Relaxed structures: Fm-3m PrN(100) on Amm2 BaTiO3(100)

5 cells of PrN(100) on 4 of BaTiO3(100), with [031] along [011]; the film is strained by −2.3% and −2.5% in the plane and +1.7% along its normal. The learned potential PET-MAD placed the film on the substrate, for up to three pairs of terminations. DFT then relaxed up to 6 Å on each side of the interface, with the rest of the substrate held and the rest of the film rigid, and the same atoms of each slab alone.

The interface (20 Ba, 45 N, 60 O, 45 Pr and 20 Ti atoms), relaxed in r2SCAN+rVV10:
190
Lattice="8.0268 0 0 0.0211 8.0268 0 0 0 56" pbc="T T F"
O 2.067 2.065 7.168
O 6.081 2.065 7.168
Ba 0.015 4.011 7.215
Ba 4.028 4.011 7.215
O 2.078 6.078 7.168
O 6.091 6.078 7.168
Ba 0.026 8.024 7.215
Ba 4.039 8.024 7.215
O 2.048 0.068 9.074
O 6.061 0.068 9.074
O 0.071 2.046 9.074
Ti 1.984 1.973 9.06
O 4.084 2.046 9.074
Ti 5.997 1.973 9.06
O 2.058 4.082 9.074
O 6.072 4.082 9.074
Ti 1.995 5.986 9.06
Ti 6.008 5.986 9.06
O 0.081 6.06 9.074
O 4.095 6.06 9.074
Ba 0.006 0.003 11.111
Ba 4.019 0.003 11.111
O 2.067 2.062 11.102
O 6.08 2.062 11.102
Ba 0.017 4.017 11.111
Ba 4.03 4.017 11.111
O 2.077 6.075 11.102
O 6.09 6.075 11.102
O 2.055 0.081 13.072
O 6.069 0.081 13.072
Ti 1.97 1.965 13.072
Ti 5.984 1.965 13.072
O 0.087 2.055 13.072
O 4.1 2.055 13.072
O 2.066 4.095 13.072
O 6.08 4.095 13.072
Ti 1.981 5.979 13.072
Ti 5.994 5.979 13.072
O 0.097 6.069 13.072
O 4.111 6.069 13.072
Ba 0.005 0.005 15.058
Ba 4.019 0.005 15.058
O 2.067 2.062 15.058
O 6.08 2.062 15.058
Ba 0.016 4.019 15.058
Ba 4.029 4.019 15.058
O 2.078 6.075 15.058
O 6.091 6.075 15.058
O 2.055 0.081 17.044
O 6.069 0.081 17.044
Ti 1.97 1.965 17.044
Ti 5.984 1.965 17.044
O 0.087 2.055 17.044
O 4.1 2.055 17.044
O 2.066 4.095 17.044
O 6.08 4.095 17.044
Ti 1.981 5.979 17.044
Ti 5.994 5.979 17.044
O 0.097 6.069 17.044
O 4.111 6.069 17.044
Ba 0.005 0.005 19.03
Ba 4.019 0.005 19.03
O 2.067 2.062 19.03
O 6.08 2.062 19.03
Ba 0.016 4.019 19.03
Ba 4.029 4.019 19.03
O 2.078 6.075 19.03
O 6.091 6.075 19.03
O 2.053 0.094 21.043
O 6.074 0.1 21.019
Ti 1.962 1.954 20.961
O 0.102 2.067 21.03
O 4.066 2.071 21.035
O 2.073 4.088 21.035
O 6.087 4.099 21.02
Ti 1.985 5.939 20.963
O 0.137 6.067 21.026
O 4.106 6.063 21.038
Ti 5.971 1.996 21.07
Ti 6.004 5.974 21.069
Ba 4.129 0.01 22.988
Ba 7.955 0.028 23.002
O 1.979 2.022 23.041
O 6.024 2.114 22.967
O 2.111 6.006 23.008
O 6.15 6.093 22.958
Ba 4.126 4.031 23.058
Ba 7.953 4.017 23.201
Ti 1.905 1.766 24.825
Ti 2.258 5.927 24.8
O 4.103 6.19 25.045
O 2.159 7.97 25.009
O 5.959 0.205 25.078
O 3.814 2.062 25.137
O 2.091 4.11 25.134
O 0.188 6.168 25.132
O 0.121 1.969 25.227
O 5.996 4.093 25.29
Ti 5.658 2.213 25.392
Ti 6.362 6.38 25.35
Pr 4.043 7.783 26.961
N 6.45 6.663 27.201
N 5.39 2.106 27.255
Pr 2.648 3.195 27.463
Pr 7.719 1.324 27.562
Pr 0.915 6.08 27.69
N 2.004 0.866 27.78
Pr 5.873 4.426 27.763
N 3.237 5.562 27.832
N 0.285 3.778 27.922
Pr 1.937 0.569 30.196
N 7.481 1.314 30.18
Pr 3.464 5.414 30.247
N 0.997 6.206 30.236
Pr 5.066 2.112 30.298
N 2.744 3.011 30.297
Pr 0.285 3.733 30.322
N 5.875 4.564 30.26
Pr 6.654 6.985 30.351
N 4.329 7.826 30.462
N 1.857 0.561 32.913
Pr 7.478 1.364 32.913
N 5.072 2.167 32.913
Pr 2.667 2.969 32.913
N 0.261 3.772 32.913
Pr 5.881 4.575 32.913
N 3.475 5.377 32.913
Pr 1.07 6.18 32.913
N 6.691 6.983 32.913
Pr 4.285 7.785 32.913
Pr 1.857 0.561 35.557
N 7.478 1.364 35.557
Pr 5.072 2.167 35.557
N 2.667 2.969 35.557
Pr 0.261 3.772 35.557
N 5.881 4.575 35.557
Pr 3.475 5.377 35.557
N 1.07 6.18 35.557
Pr 6.691 6.983 35.557
N 4.285 7.785 35.557
N 1.857 0.561 38.202
Pr 7.478 1.364 38.202
N 5.072 2.167 38.202
Pr 2.667 2.969 38.202
N 0.261 3.772 38.202
Pr 5.881 4.575 38.202
N 3.475 5.377 38.202
Pr 1.07 6.18 38.202
N 6.691 6.983 38.202
Pr 4.285 7.785 38.202
Pr 1.857 0.561 40.847
N 7.478 1.364 40.847
Pr 5.072 2.167 40.847
N 2.667 2.969 40.847
Pr 0.261 3.772 40.847
N 5.881 4.575 40.847
Pr 3.475 5.377 40.847
N 1.07 6.18 40.847
Pr 6.691 6.983 40.847
N 4.285 7.785 40.847
N 1.857 0.561 43.491
Pr 7.478 1.364 43.491
N 5.072 2.167 43.491
Pr 2.667 2.969 43.491
N 0.261 3.772 43.491
Pr 5.881 4.575 43.491
N 3.475 5.377 43.491
Pr 1.07 6.18 43.491
N 6.691 6.983 43.491
Pr 4.285 7.785 43.491
Pr 1.86 0.56 46.155
Pr 5.074 2.165 46.155
Pr 0.263 3.771 46.155
Pr 3.478 5.376 46.155
Pr 6.693 6.981 46.155
N 7.481 1.366 46.259
N 2.669 2.971 46.259
N 5.884 4.576 46.259
N 1.072 6.182 46.259
N 4.287 7.787 46.259
N 1.863 0.558 48.651
N 5.078 2.163 48.651
N 0.266 3.769 48.651
N 3.481 5.374 48.651
N 6.696 6.979 48.651
Pr 7.481 1.363 48.78
Pr 2.669 2.968 48.78
Pr 5.884 4.573 48.78
Pr 1.072 6.179 48.78
Pr 4.287 7.784 48.78

The strained slab of Fm-3m PrN(100) alone (45 N and 45 Pr atoms), relaxed in r2SCAN+rVV10:
90
Lattice="8.0268 0 0 0.0211 8.0268 0 0 0 34.56" pbc="T T F"
Pr 7.479 1.334 6.782
Pr 2.667 2.939 6.782
Pr 5.882 4.544 6.782
Pr 1.07 6.15 6.782
Pr 4.285 7.755 6.782
N 1.86 0.531 6.899
N 5.075 2.137 6.899
N 0.263 3.742 6.899
N 3.478 5.347 6.899
N 6.693 6.953 6.899
Pr 1.858 0.531 9.349
N 7.48 1.334 9.296
Pr 5.073 2.136 9.349
N 2.668 2.939 9.296
Pr 0.262 3.741 9.349
N 5.883 4.545 9.296
Pr 3.476 5.347 9.349
N 1.071 6.15 9.296
Pr 6.691 6.952 9.349
N 4.286 7.755 9.296
N 1.859 0.531 11.997
Pr 7.48 1.334 11.997
N 5.074 2.136 11.997
Pr 2.668 2.939 11.997
N 0.262 3.742 11.997
Pr 5.883 4.544 11.997
N 3.477 5.347 11.997
Pr 1.071 6.15 11.997
N 6.692 6.952 11.997
Pr 4.286 7.755 11.997
Pr 1.859 0.531 14.641
N 7.48 1.334 14.641
Pr 5.074 2.136 14.641
N 2.668 2.939 14.641
Pr 0.262 3.742 14.641
N 5.883 4.544 14.641
Pr 3.477 5.347 14.641
N 1.071 6.15 14.641
Pr 6.692 6.952 14.641
N 4.286 7.755 14.641
N 1.859 0.531 17.286
Pr 7.48 1.334 17.286
N 5.074 2.136 17.286
Pr 2.668 2.939 17.286
N 0.262 3.742 17.286
Pr 5.883 4.544 17.286
N 3.477 5.347 17.286
Pr 1.071 6.15 17.286
N 6.692 6.952 17.286
Pr 4.286 7.755 17.286
Pr 1.859 0.531 19.931
N 7.48 1.334 19.931
Pr 5.074 2.136 19.931
N 2.668 2.939 19.931
Pr 0.262 3.742 19.931
N 5.883 4.544 19.931
Pr 3.477 5.347 19.931
N 1.071 6.15 19.931
Pr 6.692 6.952 19.931
N 4.286 7.755 19.931
N 1.859 0.531 22.575
Pr 7.48 1.334 22.575
N 5.074 2.136 22.575
Pr 2.668 2.939 22.575
N 0.262 3.742 22.575
Pr 5.883 4.544 22.575
N 3.477 5.347 22.575
Pr 1.071 6.15 22.575
N 6.692 6.952 22.575
Pr 4.286 7.755 22.575
Pr 1.861 0.53 25.239
Pr 5.076 2.135 25.239
Pr 0.264 3.74 25.239
Pr 3.479 5.346 25.239
Pr 6.694 6.951 25.239
N 7.482 1.335 25.343
N 2.67 2.941 25.343
N 5.885 4.546 25.343
N 1.073 6.151 25.343
N 4.288 7.757 25.343
N 1.864 0.528 27.735
N 5.079 2.133 27.735
N 0.267 3.739 27.735
N 3.482 5.344 27.735
N 6.697 6.949 27.735
Pr 7.482 1.333 27.864
Pr 2.67 2.938 27.864
Pr 5.885 4.543 27.864
Pr 1.073 6.149 27.864
Pr 4.288 7.754 27.864

The interface (20 Ba, 45 N, 60 O, 45 Pr and 20 Ti atoms), relaxed in r2SCAN+rVV10:
190
Lattice="8.0268 0 0 0.0211 8.0268 0 0 0 56" pbc="T T F"
O 2.101 0.146 6.96
O 6.114 0.146 6.96
O 0.157 2.097 6.959
O 4.17 2.097 6.959
O 2.112 4.159 6.96
O 6.125 4.159 6.96
O 0.167 6.111 6.959
O 4.181 6.111 6.959
Ti 1.956 1.95 7.08
Ti 5.97 1.95 7.08
Ti 1.967 5.963 7.08
Ti 5.98 5.963 7.08
Ba 0.008 0.006 8.877
Ba 4.022 0.006 8.877
Ba 0.019 4.019 8.877
Ba 4.032 4.019 8.877
O 2.075 2.068 8.959
O 6.088 2.068 8.959
O 2.085 6.081 8.959
O 6.099 6.081 8.959
O 2.066 0.1 10.946
O 6.08 0.1 10.946
O 0.108 2.064 10.945
O 4.121 2.064 10.945
O 2.077 4.114 10.946
O 6.09 4.114 10.946
O 0.118 6.078 10.945
O 4.132 6.078 10.945
Ti 1.951 1.947 10.961
Ti 5.965 1.947 10.961
Ti 1.962 5.961 10.961
Ti 5.975 5.961 10.961
Ba 0.005 0.005 12.926
Ba 4.019 0.005 12.926
O 2.067 2.062 12.926
O 6.08 2.062 12.926
Ba 0.016 4.019 12.926
Ba 4.029 4.019 12.926
O 2.078 6.075 12.926
O 6.091 6.075 12.926
O 2.055 0.081 14.912
O 6.069 0.081 14.912
Ti 1.97 1.965 14.912
Ti 5.984 1.965 14.912
O 0.087 2.055 14.912
O 4.1 2.055 14.912
O 2.066 4.095 14.912
O 6.08 4.095 14.912
Ti 1.981 5.979 14.912
Ti 5.994 5.979 14.912
O 0.097 6.069 14.912
O 4.111 6.069 14.912
Ba 0.005 0.005 16.898
Ba 4.019 0.005 16.898
O 2.067 2.062 16.898
O 6.08 2.062 16.898
Ba 0.016 4.019 16.898
Ba 4.029 4.019 16.898
O 2.078 6.075 16.898
O 6.091 6.075 16.898
O 2.055 0.081 18.884
O 6.069 0.081 18.884
Ti 1.97 1.965 18.884
Ti 5.984 1.965 18.884
O 0.087 2.055 18.884
O 4.1 2.055 18.884
O 2.066 4.095 18.884
O 6.08 4.095 18.884
Ti 1.981 5.979 18.884
Ti 5.994 5.979 18.884
O 0.097 6.069 18.884
O 4.111 6.069 18.884
Ba 4.03 0.014 20.848
Ba 8.024 0.018 20.849
O 6.088 2.062 20.834
Ba 4.041 4.009 20.847
Ba 8.033 4.01 20.849
O 6.083 6.079 20.85
O 2.071 2.055 20.855
O 2.063 6.07 20.903
O 6.06 4.093 22.846
O 2.041 0.041 22.918
O 6.062 0.057 22.865
O 0.097 2.044 22.866
Ti 1.993 1.973 22.905
O 4.085 2.033 22.851
Ti 5.988 1.98 22.901
O 2.058 4.097 22.888
Ti 2.001 5.986 22.858
Ti 6.005 5.995 22.901
O 0.087 6.058 22.899
O 4.054 6.066 22.899
O 6.105 2.092 24.737
Ba 0.086 3.956 24.745
Ba 7.994 7.955 24.743
Ba 3.936 0.041 24.758
O 2.124 2.081 24.783
Ba 4.083 4.094 24.758
O 6.048 6.072 24.776
O 2.024 6.021 24.983
Pr 1.859 5.855 27.543
Pr 3.391 2.545 27.936
N 2.664 0.149 27.983
Pr 0.206 1.038 28.027
N 0.977 3.454 27.978
Pr 6.607 4.196 27.978
N 4.204 4.96 27.952
N 7.523 6.659 28.005
Pr 5.115 7.389 27.991
N 5.817 1.772 28.106
N 0.224 1.001 30.437
N 3.406 2.587 30.424
N 6.632 4.21 30.418
N 5.057 7.391 30.432
Pr 2.615 0.145 30.491
Pr 5.818 1.795 30.539
Pr 1.038 3.447 30.485
Pr 4.19 5.005 30.476
Pr 7.499 6.591 30.496
N 1.84 5.809 30.65
N 2.617 0.185 33.155
Pr 0.211 0.988 33.155
N 5.832 1.79 33.155
Pr 3.426 2.593 33.155
N 1.02 3.395 33.155
Pr 6.641 4.198 33.155
N 4.235 5.001 33.155
Pr 1.829 5.804 33.155
N 7.45 6.606 33.155
Pr 5.044 7.409 33.155
Pr 2.617 0.185 35.799
N 0.211 0.988 35.799
Pr 5.832 1.79 35.799
N 3.426 2.593 35.799
Pr 1.02 3.395 35.799
N 6.641 4.198 35.799
Pr 4.235 5.001 35.799
N 1.829 5.804 35.799
Pr 7.45 6.606 35.799
N 5.044 7.409 35.799
N 2.617 0.185 38.444
Pr 0.211 0.988 38.444
N 5.832 1.79 38.444
Pr 3.426 2.593 38.444
N 1.02 3.395 38.444
Pr 6.641 4.198 38.444
N 4.235 5.001 38.444
Pr 1.829 5.804 38.444
N 7.45 6.606 38.444
Pr 5.044 7.409 38.444
Pr 2.617 0.185 41.089
N 0.211 0.988 41.089
Pr 5.832 1.79 41.089
N 3.426 2.593 41.089
Pr 1.02 3.395 41.089
N 6.641 4.198 41.089
Pr 4.235 5.001 41.089
N 1.829 5.804 41.089
Pr 7.45 6.606 41.089
N 5.044 7.409 41.089
N 2.617 0.185 43.733
Pr 0.211 0.988 43.733
N 5.832 1.79 43.733
Pr 3.426 2.593 43.733
N 1.02 3.395 43.733
Pr 6.641 4.198 43.733
N 4.235 5.001 43.733
Pr 1.829 5.804 43.733
N 7.45 6.606 43.733
Pr 5.044 7.409 43.733
Pr 2.619 0.183 46.397
Pr 5.834 1.789 46.397
Pr 1.022 3.394 46.397
Pr 4.237 4.999 46.397
Pr 7.452 6.605 46.397
N 0.214 0.989 46.501
N 3.429 2.595 46.501
N 6.644 4.2 46.501
N 1.832 5.805 46.501
N 5.047 7.411 46.501
N 2.623 0.182 48.893
N 5.838 1.787 48.893
N 1.026 3.392 48.893
N 4.241 4.998 48.893
N 7.456 6.603 48.893
Pr 0.214 0.986 49.022
Pr 3.429 2.592 49.022
Pr 6.644 4.197 49.022
Pr 1.832 5.802 49.022
Pr 5.047 7.408 49.022
